Relaxed crystal structures

Ag2SnSe3 (Cc), relaxed in r2SCAN+rVV10:
{"group": "Cc", "cell": {"a": 7.338, "b": 12.726, "c": 27.495, "beta": 94.69}, "sites": [["Ag", "4a", 0, 0.0874, 0], ["Ag", "4a", 0.0762, 0.2537, 0.5347], ["Ag", "4a", 0.2213, 0.2237, 0.8918], ["Ag", "4a", 0.1351, 0.418, 0.3886], ["Ag", "4a", 0.311, 0.1069, 0.7461], ["Ag", "4a", 0.3333, 0.422, 0.7722], ["Ag", "4a", 0.406, 0.226, 0.6533], ["Ag", "4a", 0.4498, 0.1189, 0.1205], ["Sn", "4a", 0.1785, 0.0982, 0.3923], ["Sn", "4a", 0.327, 0.2631, 0.2694], ["Sn", "4a", 0.4107, 0.4406, 0.1432], ["Sn", "4a", 0.5299, 0.0879, 0.5172], ["Se", "4a", 0.1362, 0.4159, 0.2935], ["Se", "4a", 0.1622, 0.2484, 0.7965], ["Se", "4a", 0.1857, 0.085, 0.2968], ["Se", "4a", 0.2522, 0.0419, 0.6593], ["Se", "4a", 0.2737, 0.2627, 0.1728], ["Se", "4a", 0.2505, 0.403, 0.6755], ["Se", "4a", 0.3786, 0.4204, 0.0474], ["Se", "4a", 0.3622, 0.081, 0.0302], ["Se", "4a", 0.4247, 0.2551, 0.5552], ["Se", "4a", 0.5051, 0.4325, 0.4076], ["Se", "4a", 0.5302, 0.1017, 0.4216], ["Se", "4a", 0.5416, 0.2483, 0.934]]}

Ag2SnTe3 (Cc), relaxed in r2SCAN+rVV10:
{"group": "Cc", "cell": {"a": 7.857, "b": 13.546, "c": 29.783, "beta": 95.26}, "sites": [["Ag", "4a", 0, 0.0764, 0], ["Ag", "4a", 0.0076, 0.251, 0.501], ["Ag", "4a", 0.1062, 0.2454, 0.8779], ["Ag", "4a", 0.1123, 0.4113, 0.3733], ["Ag", "4a", 0.2286, 0.0954, 0.7499], ["Ag", "4a", 0.2453, 0.423, 0.7511], ["Ag", "4a", 0.3636, 0.2437, 0.6253], ["Ag", "4a", 0.3739, 0.0798, 0.1258], ["Sn", "4a", 0.1082, 0.0879, 0.3801], ["Sn", "4a", 0.2482, 0.2545, 0.2553], ["Sn", "4a", 0.363, 0.4222, 0.1302], ["Sn", "4a", 0.4799, 0.0833, 0.5052], ["Te", "4a", 0.0722, 0.417, 0.2808], ["Te", "4a", 0.0881, 0.259, 0.7853], ["Te", "4a", 0.0892, 0.0783, 0.2838], ["Te", "4a", 0.2065, 0.0806, 0.6578], ["Te", "4a", 0.2072, 0.2454, 0.1587], ["Te", "4a", 0.2114, 0.4095, 0.6587], ["Te", "4a", 0.3371, 0.4125, 0.0339], ["Te", "4a", 0.337, 0.0883, 0.0331], ["Te", "4a", 0.3448, 0.2573, 0.533], ["Te", "4a", 0.4502, 0.4204, 0.4076], ["Te", "4a", 0.4648, 0.0815, 0.4087], ["Te", "4a", 0.4494, 0.2463, 0.9087]]}

Ag2PbSe3 (Cc), relaxed in r2SCAN+rVV10:
{"group": "Cc", "cell": {"a": 7.387, "b": 12.903, "c": 27.871, "beta": 93.69}, "sites": [["Ag", "4a", 0, 0.0996, 0], ["Ag", "4a", 0.0762, 0.2494, 0.5281], ["Ag", "4a", 0.199, 0.239, 0.8891], ["Ag", "4a", 0.1234, 0.4042, 0.3838], ["Ag", "4a", 0.3116, 0.1038, 0.7444], ["Ag", "4a", 0.3206, 0.421, 0.7673], ["Ag", "4a", 0.4257, 0.2195, 0.6517], ["Ag", "4a", 0.4658, 0.1228, 0.1175], ["Pb", "4a", 0.1564, 0.0845, 0.388], ["Pb", "4a", 0.3259, 0.2583, 0.266], ["Pb", "4a", 0.4297, 0.4475, 0.139], ["Pb", "4a", 0.5319, 0.079, 0.513], ["Se", "4a", 0.1317, 0.4195, 0.2911], ["Se", "4a", 0.175, 0.2474, 0.7945], ["Se", "4a", 0.1697, 0.0736, 0.2895], ["Se", "4a", 0.2842, 0.0367, 0.659], ["Se", "4a", 0.2824, 0.2637, 0.1672], ["Se", "4a", 0.2581, 0.3903, 0.6724], ["Se", "4a", 0.3943, 0.4268, 0.0408], ["Se", "4a", 0.3557, 0.0948, 0.0298], ["Se", "4a", 0.4145, 0.249, 0.5542], ["Se", "4a", 0.4833, 0.412, 0.4086], ["Se", "4a", 0.5226, 0.0878, 0.4147], ["Se", "4a", 0.5177, 0.2528, 0.9307]]}

Au2SnSe3 (Cc), relaxed in r2SCAN+rVV10:
{"group": "Cc", "cell": {"a": 7.257, "b": 12.366, "c": 28.204, "beta": 98.94}, "sites": [["Au", "4a", 0, 0.0692, 0], ["Au", "4a", 0.1861, 0.249, 0.5745], ["Au", "4a", 0.2569, 0.1327, 0.9297], ["Au", "4a", 0.0993, 0.3944, 0.3839], ["Au", "4a", 0.2523, 0.0991, 0.7515], ["Au", "4a", 0.3159, 0.3652, 0.8096], ["Au", "4a", 0.3781, 0.2383, 0.676], ["Au", "4a", 0.5798, 0.0567, 0.1212], ["Sn", "4a", 0.205, 0.1599, 0.4127], ["Sn", "4a", 0.3062, 0.2894, 0.2836], ["Sn", "4a", 0.4603, 0.4145, 0.1702], ["Sn", "4a", 0.5973, 0.1454, 0.5301], ["Se", "4a", 0.1158, 0.4567, 0.3024], ["Se", "4a", 0.1524, 0.1914, 0.8207], ["Se", "4a", 0.1732, 0.1163, 0.3188], ["Se", "4a", 0.3114, 0.0397, 0.6707], ["Se", "4a", 0.2749, 0.2469, 0.1931], ["Se", "4a", 0.2818, 0.42, 0.6985], ["Se", "4a", 0.4408, 0.388, 0.0728], ["Se", "4a", 0.4114, 0.0214, 0.0417], ["Se", "4a", 0.5037, 0.3181, 0.5717], ["Se", "4a", 0.4876, 0.4949, 0.4181], ["Se", "4a", 0.5664, 0.1522, 0.4367], ["Se", "4a", 0.5798, 0.1869, 0.9626]]}

Au2SnSe3 (Cc), relaxed in r2SCAN+rVV10:
{"group": "Cc", "cell": {"a": 6.874, "b": 13.377, "c": 6.81, "beta": 95.02}, "sites": [["Au", "4a", 0, 0.1556, 0], ["Au", "4a", 0.1814, 0.2973, 0.756], ["Sn", "4a", 0.1174, 0.4187, 0.1407], ["Se", "4a", 0.0262, 0.2554, 0.309], ["Se", "4a", 0.4296, 0.0713, 0.2888], ["Se", "4a", 0.4826, 0.4366, 0.1913]]}

Cu2SnTe3 (Cc), relaxed in r2SCAN+rVV10:
{"group": "Cc", "cell": {"a": 7.45, "b": 12.913, "c": 28.275, "beta": 94.93}, "sites": [["Cu", "4a", 0, 0.0877, 0], ["Cu", "4a", 0.0015, 0.2532, 0.5002], ["Cu", "4a", 0.12, 0.2474, 0.8754], ["Cu", "4a", 0.1211, 0.4108, 0.3749], ["Cu", "4a", 0.2485, 0.0887, 0.7503], ["Cu", "4a", 0.2376, 0.4178, 0.7499], ["Cu", "4a", 0.3652, 0.2472, 0.6254], ["Cu", "4a", 0.3768, 0.0808, 0.125], ["Sn", "4a", 0.1061, 0.0822, 0.3787], ["Sn", "4a", 0.2534, 0.2554, 0.254], ["Sn", "4a", 0.3792, 0.4247, 0.1287], ["Sn", "4a", 0.4847, 0.0824, 0.504], ["Te", "4a", 0.076, 0.4288, 0.2844], ["Te", "4a", 0.1168, 0.2518, 0.785], ["Te", "4a", 0.0749, 0.0694, 0.2778], ["Te", "4a", 0.2425, 0.0815, 0.6599], ["Te", "4a", 0.2023, 0.2388, 0.153], ["Te", "4a", 0.2035, 0.4016, 0.6596], ["Te", "4a", 0.3647, 0.4173, 0.0277], ["Te", "4a", 0.3281, 0.0977, 0.0346], ["Te", "4a", 0.3291, 0.2627, 0.5349], ["Te", "4a", 0.4491, 0.4025, 0.4097], ["Te", "4a", 0.4858, 0.0817, 0.403], ["Te", "4a", 0.4492, 0.238, 0.9098]]}

Ag2SnSe3 (Cc), relaxed in r2SCAN+rVV10:
{"group": "Cc", "cell": {"a": 6.862, "b": 13.077, "c": 6.951, "beta": 96.51}, "sites": [["Ag", "4a", 0, 0.1318, 0], ["Ag", "4a", 0.1188, 0.2558, 0.6674], ["Sn", "4a", 0.0991, 0.4209, 0.1134], ["Se", "4a", -0.0053, 0.2602, 0.2742], ["Se", "4a", 0.4297, 0.0773, 0.2602], ["Se", "4a", 0.4665, 0.4352, 0.1505]]}
